Relaxed surfaces of Na2S (P63/mmc)

Miller indices refer to the conventional cell with roughly a = 4.7 Å, c = 6.6 Å. A slab's termination, or an adsorbate's site, needn't be the most stable one. Unless it was free, the lattice is the bulk crystal's, which may come from another functional.

A (0001) slab (16 Na and 8 S atoms), relaxed in r2SCAN with the first 10 atoms held:
24
Lattice="4.6289 0 0 0 8.0175 0 0 0 27.8155" pbc="T T F"
Na 2.314 1.336 12.283
S 0 2.672 12.283
Na 0 5.345 12.283
S 2.314 6.681 12.283
Na 0 0 13.908
Na 2.314 4.009 13.908
S 2.314 1.336 15.532
Na 0 2.672 15.532
S 0 5.345 15.532
Na 2.314 6.681 15.532
Na 0 7.613 7.595
Na 0 2.8 8.263
S 2.314 1.134 8.645
S 0 5.332 9.064
Na 2.314 6.534 9.548
Na 2.314 3.721 10.317
Na 0 0.278 10.587
Na 2.314 3.731 17.228
Na 0 0.287 17.499
Na 0 5.492 18.268
S 2.314 6.694 18.751
S 0 2.875 19.171
Na 2.314 1.209 19.553
Na 2.314 4.413 20.221

A (0001) slab (8 Na and 4 S atoms), relaxed in r2SCAN with the first 6 atoms held:
12
Lattice="4.6289 0 0 -2.3144 4.0087 0 0 0 26.191" pbc="T T F"
Na 0 0 10.659
Na 2.314 1.336 12.283
S 0 2.672 12.283
Na 0 0 13.908
S 2.314 1.336 15.532
Na 0 2.672 15.532
Na 0 0 7.324
S 2.314 1.336 8.691
Na 0 2.672 9.39
Na 0 0 17.511
S 0 2.672 18.611
Na 2.314 1.336 19.312

A (10-10) slab (16 Na and 8 S atoms), relaxed in r2SCAN with the first 10 atoms held:
24
Lattice="4.6289 0 0 0 6.4977 0 0 0 30.8549" pbc="T T F"
Na 0 1.624 12.755
S 0 4.873 12.755
S 2.314 1.624 14.091
Na 2.314 4.873 14.091
Na 0 0 15.427
Na 0 3.249 15.427
Na 2.314 1.624 16.764
S 2.314 4.873 16.764
S 0 1.624 18.1
Na 0 4.873 18.1
Na 0 3.402 8.055
Na 2.314 0.847 8.675
S 2.314 4.645 8.703
Na 0 5.315 10.046
S 0 1.521 10.07
Na 2.314 3.191 11.112
Na 2.314 6.468 11.712
Na 2.314 3.219 19.143
Na 2.314 6.44 19.743
Na 0 2.066 20.809
S 0 4.769 20.785
S 2.314 1.396 22.152
Na 2.314 4.096 22.18
Na 0 0.153 22.8

A (10-11) slab (40 Na and 20 S atoms), relaxed in r2SCAN with the first 30 atoms held:
60
Lattice="7.9779 0 0 -2.6857 8.8596 0 0 0 31.8785" pbc="T T F"
S 5.272 1.598 12.243
S 3.929 6.028 12.243
Na 2.606 3.209 12.528
Na 1.264 7.638 12.528
S 1.283 0.389 12.812
S -0.059 4.819 12.812
Na -0.059 2.4 13.949
Na -1.402 6.83 13.949
Na 5.253 4.011 14.233
Na 3.91 8.441 14.233
Na 3.929 1.191 14.518
Na 2.587 5.621 14.518
S 2.587 3.203 15.655
S 1.244 7.632 15.655
Na 1.264 0.383 15.939
Na -0.079 4.813 15.939
S 6.576 1.993 16.224
S 5.233 6.423 16.224
Na 5.233 4.005 17.361
Na 3.89 8.435 17.361
Na 3.91 1.185 17.645
Na 2.567 5.615 17.645
Na 1.244 2.795 17.929
Na -0.099 7.225 17.929
S 1.244 0.377 19.067
S -0.099 4.807 19.067
Na 6.556 1.987 19.351
Na 5.213 6.417 19.351
S 3.89 3.598 19.635
S 2.547 8.027 19.635
Na 0.065 2.75 7.798
Na -1.354 6.762 7.857
Na 2.2 0.673 8.11
S 7.613 0.058 8.555
S 6.224 4.368 8.76
Na 5.09 1.913 8.932
Na 3.66 5.36 9.185
S 2.322 3.013 9.355
S 0.876 7.644 9.417
Na 0.65 5.054 10.169
Na 3.303 8.192 10.569
Na -0.06 1.837 10.818
Na 3.017 0.945 10.892
Na -1.726 7.283 10.853
Na 5.675 4.144 11.353
Na 3.487 1.052 20.526
Na 6.145 4.251 20.986
Na 0.225 6.772 21.026
Na 1.244 3.359 21.061
Na 3.174 5.864 21.309
Na 0.534 0.142 21.709
S 6.84 2.183 22.524
S 5.601 6.412 22.461
Na 2.816 8.696 22.693
Na 4.072 3.283 22.946
S 2.939 0.828 23.118
S 1.549 5.138 23.323
Na -1.016 4.523 23.769
Na -0.147 7.293 24.021
Na 1.119 2.446 24.081

A (11-23) slab (56 Na and 28 S atoms), relaxed in r2SCAN with the first 34 atoms held:
84
Lattice="10.3199 0 0 4.0912 14.7757 0 0 0 25.89" pbc="T T F"
Na 2.03 3.756 10.968
S 11.312 6.219 10.968
Na 9.236 11.144 10.968
S 8.198 13.607 10.968
Na 9.251 3.9 11.364
Na 6.137 11.288 11.364
S 7.19 1.581 11.759
Na 6.152 4.044 11.759
S 4.076 8.969 11.759
Na 13.358 11.431 11.759
Na 4.091 1.725 12.154
Na 11.297 9.112 12.154
S 0.992 1.868 12.55
Na 9.236 6.794 12.55
S 8.198 9.256 12.55
Na 6.121 14.181 12.55
Na 6.137 6.937 12.945
Na 13.342 14.325 12.945
S 4.076 4.618 13.34
Na 3.038 7.081 13.34
S 11.281 12.006 13.34
Na 10.243 14.469 13.34
Na 11.297 4.762 13.736
Na 8.182 12.15 13.736
Na 9.236 2.443 14.131
S 8.198 4.906 14.131
Na 6.121 9.831 14.131
S 5.083 12.294 14.131
Na 6.137 2.587 14.526
Na 3.022 9.975 14.526
S 4.076 0.268 14.922
Na 3.038 2.731 14.922
S 11.281 7.656 14.922
Na 10.243 10.119 14.922
Na 9.011 1.153 6.842
Na 5.477 8.754 7.245
S 3.659 6.861 7.615
Na 2.35 4.408 7.848
Na 9.703 11.823 7.861
S 11.297 14.352 7.905
Na 5.548 5.186 8.099
Na 13.023 12.302 8.43
S 10.151 2.876 8.534
S 7.35 10.254 8.484
Na 9.709 5.48 8.889
Na 6.556 12.731 8.922
Na 7.192 2.917 9.234
Na 5.232 0.658 9.341
S 4.188 3.11 9.441
Na 2.495 8.377 9.458
Na 9.295 8.578 9.596
S 11.342 10.543 9.568
Na 1.685 1.069 9.863
Na 9.051 0.737 9.957
S 7.309 5.837 10.061
Na 6.362 8.446 10.327
S 4.338 13.359 10.28
Na 3.88 6.029 10.453
Na 11.052 13.317 10.599
Na 1.222 0.558 15.291
Na 8.394 7.845 15.437
S 7.935 0.515 15.61
Na 5.912 5.428 15.563
S 4.965 8.038 15.829
Na 13.542 13.138 15.933
Na 10.589 12.806 16.027
S 0.931 3.332 16.322
Na 2.979 5.297 16.294
Na 9.778 5.498 16.432
S 8.085 10.764 16.449
Na 7.041 13.217 16.549
Na 5.081 10.957 16.656
Na 5.717 1.143 16.968
Na 2.565 8.395 17.001
S 4.923 3.62 17.406
S 12.443 10.998 17.356
Na 9.57 1.573 17.46
Na 6.726 8.689 17.791
Na 2.571 2.052 18.029
Na 9.923 9.467 18.042
S 5.067 14.298 17.985
S 8.614 7.014 18.275
Na 6.797 5.12 18.645
Na 13.582 12.721 19.048
